KGaGeSe2S2 (C2)

KGaGeSe2S2 was derived from KGaSnS4 (I-4; itself a constructed crystal) by replacing Sn by Ge, then replacing 50% of the S by Se in an ordered pattern.

r2SCAN: meta-GGA DFT (our DFT code), gave the structure
HSE06: hybrid DFT (our DFT code), relaxed for itself
PBEsol: plane-wave DFT (our DFT code), relaxed for itself

Computing times, on virtual CPUs of a shared AMD EPYC server
Method | k-points | One run
r2SCAN (our DFT code) | 5×5×5 | 68 s on 1 CPU
PBEsol (our DFT code) | 5×5×5 | 52 s on 1 CPU
r2SCAN+D3(BJ) (our DFT code) | 5×5×5 | 35 s on 1 CPU
HSE06 (our DFT code) | 3×3×3 | 61 s on 1 CPU
HISS (our DFT code) | 3×3×3 | 68 s on 1 CPU
One run is the wall time to compute the 7-atom cell from scratch, at fixed geometry with those k-points, plus any analysis of its bands, orbitals and charges, which differs between methods. Semilocal runs correct the energies, forces and stresses of HSE06 (our DFT code) and HISS (our DFT code) for a coarse k-mesh, and a single run's time leaves them out.

The formation energy's elemental references include the S8 molecule. The HSE06 k-mesh is coarse, which can put its gap about 0.05 eV off.

data_KGaGeSe2S2
_symmetry_space_group_name_H-M 'C2'
_symmetry_Int_Tables_number 5
_cell_length_a 9.386
_cell_length_b 8.559
_cell_length_c 6.592
_cell_angle_alpha 90
_cell_angle_beta 132.61
_cell_angle_gamma 90
loop_
_atom_site_label
_atom_site_fract_x
_atom_site_fract_y
_atom_site_fract_z
Se1 0.2192 0.3505 0.4045
S1 0.3367 0.1466 0.066
K1 0 0.0084 0
Ga1 0 0.7455 0.5
Ge1 0 0.502 0

Property | r2SCAN | HSE06 | PBEsol
Band gap (eV) | 2.73 | 3.35 | 2.24
Formation energy (eV/atom) | −0.821 | −0.781 | −0.680
Volume per atom (Å³) | 27.84 | 28.32 | 27.27
Mean static permittivity | 7.8 | n/a | 8.5
Bulk modulus (GPa) | n/a | 22 | 20
Harmonic-mean electron mass (m_e) | 0.467 | 0.437 | 0.391

In r2SCAN the gap is indirect; the valence edge is mainly Se p. Local-orbital PBEsol+D3(BJ) in the program SIESTA disagrees on the harmonic-mean electron mass, giving 0.676 m_e. The machine-learned potential PET-OMAD-S+D3(BJ) disagrees on the volume per atom, giving 25.27 Å³.

At 0 K, r2SCAN finds no imaginary vibration at the zone centre.